Relaxed structures from a DFT study of RuH2 adsorbed on Ru/Si-terminated CsCl-type RuSi(110)

They can include metastable forms and reference structures, such as a clean host or a free molecule. Learned potentials proposed many of the starting structures, and made any amorphous part.

A slab (H2Ru33Si32), relaxed in rev-vdW-DF2 with the first 32 atoms held:
67
Lattice="10.1525 0 0 -3.3842 9.5719 0 0 0 22.5" pbc="T T F"
Ru 0.846 1.196 6
Si 3.384 1.196 6
Ru 5.922 1.196 6
Si 8.46 1.196 6
Si 0 3.59 6
Ru 2.538 3.59 6
Si 5.076 3.59 6
Ru 7.614 3.59 6
Ru -0.846 5.982 6
Si 1.692 5.982 6
Ru 4.23 5.982 6
Si 6.768 5.982 6
Si -1.692 8.375 6
Ru 0.846 8.375 6
Si 3.384 8.375 6
Ru 5.922 8.375 6
Si 0 0 8.072
Ru 2.538 0 8.072
Si 5.076 0 8.072
Ru 7.614 0 8.072
Ru -0.846 2.393 8.072
Si 1.692 2.393 8.072
Ru 4.23 2.393 8.072
Si 6.768 2.393 8.072
Si -1.692 4.786 8.072
Ru 0.846 4.786 8.072
Si 3.384 4.786 8.072
Ru 5.922 4.786 8.072
Ru -2.538 7.179 8.072
Si 0 7.179 8.072
Ru 2.538 7.179 8.072
Si 5.076 7.179 8.072
Ru 0.846 1.196 10.084
Ru 5.922 1.197 10.074
Ru 2.54 3.588 10.075
Ru 7.623 3.601 10.096
Ru -0.846 5.982 10.139
Ru 4.23 5.982 10.084
Ru 0.838 8.364 10.095
Ru 5.92 8.377 10.075
Si 3.392 1.198 10.173
Si 8.453 1.196 10.173
Si 0.008 3.579 10.207
Si 5.078 3.582 10.173
Si 1.704 5.979 10.207
Si 6.756 5.987 10.207
Si -1.699 8.386 10.207
Si 3.383 8.384 10.173
Ru 2.551 0.042 12.12
Ru 7.595 0.015 12.117
Ru 4.251 2.38 12.117
Ru 9.295 2.351 12.12
Ru 5.887 4.761 12.12
Ru 2.574 7.205 12.12
Si 1.71 2.41 12.239
Ru 0.943 4.72 12.179
Si 3.375 4.763 12.24
Si 5.087 7.202 12.239
Ru 7.519 7.248 12.18
Si 6.749 9.555 12.24
Si 5.095 0.026 12.303
Si 6.75 2.367 12.305
Si 8.357 4.638 12.278
Si 0.103 7.324 12.279
Ru -0.85 5.981 13.832
H 0.622 4.945 13.93
H -2.317 7.024 13.933

A slab (H2Ru33Si32), relaxed in rev-vdW-DF2 with the first 32 atoms held:
67
Lattice="10.1525 0 0 -3.3842 9.5719 0 0 0 22.5" pbc="T T F"
Ru 0.846 1.196 6
Si 3.384 1.196 6
Ru 5.922 1.196 6
Si 8.46 1.196 6
Si 0 3.59 6
Ru 2.538 3.59 6
Si 5.076 3.59 6
Ru 7.614 3.59 6
Ru -0.846 5.982 6
Si 1.692 5.982 6
Ru 4.23 5.982 6
Si 6.768 5.982 6
Si -1.692 8.375 6
Ru 0.846 8.375 6
Si 3.384 8.375 6
Ru 5.922 8.375 6
Si 0 0 8.072
Ru 2.538 0 8.072
Si 5.076 0 8.072
Ru 7.614 0 8.072
Ru -0.846 2.393 8.072
Si 1.692 2.393 8.072
Ru 4.23 2.393 8.072
Si 6.768 2.393 8.072
Si -1.692 4.786 8.072
Ru 0.846 4.786 8.072
Si 3.384 4.786 8.072
Ru 5.922 4.786 8.072
Ru -2.538 7.179 8.072
Si 0 7.179 8.072
Ru 2.538 7.179 8.072
Si 5.076 7.179 8.072
Ru 0.85 1.194 10.092
Ru 5.939 1.189 10.071
Ru 2.516 3.602 10.135
Ru 7.618 3.589 10.08
Ru -0.845 5.983 10.083
Ru 4.234 5.975 10.09
Ru 0.842 8.376 10.076
Ru 5.919 8.374 10.076
Si 3.384 1.188 10.187
Si 8.459 1.19 10.168
Si -0.008 3.59 10.208
Si 5.074 3.574 10.217
Si 1.683 5.985 10.212
Si 6.769 5.982 10.168
Si -1.698 8.37 10.167
Si 3.388 8.382 10.167
Ru 4.258 2.316 12.136
Ru 9.269 2.353 12.117
Ru 5.983 4.798 12.126
Ru 2.544 7.243 12.112
Ru 7.592 7.187 12.114
Ru -0.853 9.517 12.118
Ru 4.242 9.563 12.12
Si -1.673 4.796 12.244
Ru 0.741 4.835 12.197
Si -0.002 7.152 12.231
Si 5.078 0.033 12.273
Si 1.567 2.174 12.303
Si 6.719 2.376 12.257
Si 3.587 5.056 12.281
Si 5.11 7.225 12.327
Si 6.751 9.54 12.309
Ru 2.592 3.673 13.738
H 1.032 4.411 13.928
H 2.414 3.951 15.329
